Relaxed structures: amorphous Si51B34P15 oxide

A learned potential made each cell by melting and quenching, and DFT then relaxed it at 0 K.

A cell of the glass, with its volume free (B11O63P5Si17), relaxed in r2SCAN+rVV10:
96
Lattice="10.886 0 0 0 10.886 0 0 0 10.886" pbc="T T T"
Si 2.965 0.22 0.025
Si 10.322 7.071 0.269
Si 7.925 2.713 0.521
O 1.916 10.012 0.531
Si 5.655 4.573 0.834
O 8.882 7.61 0.828
O 4.904 8.324 0.801
B 0.923 9.139 0.793
O 7.201 4.118 0.884
O 2.958 1.473 1.036
O 2.448 4.117 1.026
O 4.847 3.308 1.47
O 0.067 6.164 1.469
Si 3.309 2.894 1.669
O 5.396 5.879 1.73
O 8.427 2.086 1.924
Si 5.525 7.46 2.004
B 8.345 7.451 2.071
O 0.419 8.997 2.068
O 7.058 7.831 2.296
Si 10.591 6.334 3.049
O 9.068 6.922 3.114
O 2.875 2.847 3.228
B 8.115 2.244 3.255
O 4.65 7.846 3.313
B 0.904 8.687 3.314
O 6.884 1.826 3.686
O 10.668 4.905 3.787
O 0.719 7.408 3.775
O 1.536 9.65 4.038
O 9.037 2.791 4.087
O 4.657 1.397 4.18
P 3.283 2.088 4.533
O 2.25 0.93 4.612
B 1.272 10.834 4.645
B 5.943 1.725 4.662
Si 9.917 3.915 4.821
Si 4.977 8.199 4.837
O 6.392 9.077 4.861
O 0.074 0.16 5.275
O 3.803 9.074 5.509
O 3.374 2.984 5.674
O 0.161 3.09 5.677
O 5.127 6.867 5.728
O 8.604 9.918 5.662
O 9.008 4.788 5.789
O 6.192 1.881 5.987
O 8.002 7.466 5.961
P 7.507 8.843 5.95
Si 10.129 10.085 6.299
O 10.856 8.668 6.35
O 6.792 5.024 6.598
B 8.138 5.224 6.723
Si 5.62 6.054 7.031
B 0.672 7.693 6.991
O 2.035 7.693 7.03
Si 3.076 8.93 6.957
P 0.789 3.235 7.102
O 6.775 9.354 7.239
O 2.165 10.249 7.233
O 1.515 1.866 7.337
O 4.13 0.942 7.363
O 1.556 4.432 7.364
Si 5.535 1.721 7.471
O 10.862 6.674 7.602
O 4.347 5.329 7.71
O 10.027 10.772 7.733
Si 2.606 0.79 7.863
O 10.389 3.103 8.047
O 8.627 5.634 7.959
O 4.258 8.826 8.064
O 6.166 7.039 8.203
O 6.592 0.87 8.341
O 5.335 3.062 8.313
Si 5.853 8.6 8.365
P 9.558 6.762 8.467
O 9.002 8.11 8.597
Si 4.481 4.275 8.908
B 9.7 0.322 8.969
O 8.477 0.191 9.546
O 2.564 0.768 9.46
B 7.316 0.913 9.487
O 3.091 3.676 9.535
Si 10.46 2.688 9.631
O 10.642 1.08 9.661
O 9.994 6.153 9.85
O 6.113 9.18 9.836
O 5.237 4.896 10.198
O 1.846 5.826 10.164
O 0.813 3.437 10.32
O 9.141 3.11 10.42
P 2.017 4.41 10.427
O 6.956 1.715 10.554
O 0.378 8.338 10.719
B 5.151 9.327 10.809
O 4.45 10.49 10.859

A cell of the glass, with its volume free (B11O63P5Si17), relaxed in r2SCAN+rVV10:
96
Lattice="10.7989 0 0 0 10.7989 0 0 0 10.7989" pbc="T T T"
B 9.228 3.543 0.546
O 2.461 7.255 0.457
O 10.668 7 0.588
Si 7.161 1.811 0.741
P 9.305 6.284 0.742
B 4.448 2.144 0.799
O 9.732 4.794 0.837
Si 3.399 5.908 0.821
Si 1.114 7.986 0.802
B 2.192 3.392 0.932
O 2.128 4.809 0.854
O 4.807 6.972 0.946
O 1.396 0.356 0.974
O 8.062 3.13 1.085
O 5.727 2.223 1.326
O 3.548 2.999 1.259
Si 5.362 8.406 1.267
O 7.694 0.471 1.468
O 4.446 9.523 1.947
O 1.268 2.732 2.029
O 6.788 8.29 1.994
O 8.9 6.692 2.206
Si 0.813 1.231 2.274
O 1.216 8.678 2.25
O 9.993 1.063 2.47
O 3.798 5.481 2.476
Si 8.695 0.127 2.683
O 9.08 9.341 2.658
Si 8.136 8.017 2.776
O 3.945 0.808 3.096
B 4.363 10.07 3.24
O 1.345 0.27 3.482
Si 1.742 9.493 3.541
Si 4.222 4.781 3.793
O 5.675 10.117 3.916
O 3.896 3.167 4.014
O 3.3 9.418 3.971
B 6.46 0.389 4.143
O 7.83 0.422 4.051
P 4.305 1.716 4.246
O 5.747 4.972 4.276
O 7.847 7.62 4.306
O 5.84 1.635 4.478
O 0.943 8.771 4.782
O 3.32 5.455 5.051
B 6.988 7.794 5.338
B 6.247 5.429 5.462
O 3.644 1.248 5.553
O 6.196 6.771 5.764
O 10.734 3.952 5.857
O 1.104 1.598 6.062
O 7.015 8.945 6.083
O 2.778 7.546 6.287
Si 1.565 8.687 6.255
O 6.706 4.54 6.385
B 0.257 5.155 6.357
P 2.908 6.028 6.388
O 9.323 1.835 6.503
O 10.136 6.118 6.524
Si 2.429 0.863 6.586
Si 10.747 2.543 6.662
O 2.233 10.064 6.691
O 1.584 5.387 6.787
B 8.541 0.843 6.983
B 10.116 7.364 7.106
O 9.001 10.355 7.142
O 0.432 8.142 7.263
Si 8.002 9.097 7.343
O 7.255 1.076 7.362
O 3.914 5.704 7.468
O 8.898 7.778 7.506
B 6.762 4.579 7.759
O 2.818 1.383 8.034
O 0.246 2.931 8.197
O 7.287 3.513 8.413
O 5.086 1.985 8.466
O 6.24 5.606 8.49
O 4.839 10.271 8.547
Si 6.673 2.018 8.551
O 7.032 9.125 8.655
O 4.861 7.786 8.752
Si 4.777 6.123 8.856
Si 3.968 0.865 9.103
P 5.581 9.093 9.149
O 0.405 0.686 9.537
Si 0.449 2.38 9.698
O 2.697 10.416 9.712
O 7.196 1.441 9.966
O 4.021 5.457 10.067
O 1.784 2.788 10.416
P 1.359 10.58 10.36
O 9.903 2.704 10.521
O 8.327 6.603 10.509
O 0.733 9.176 10.491
O 5.696 9.204 10.637
O 4.22 1.192 10.653
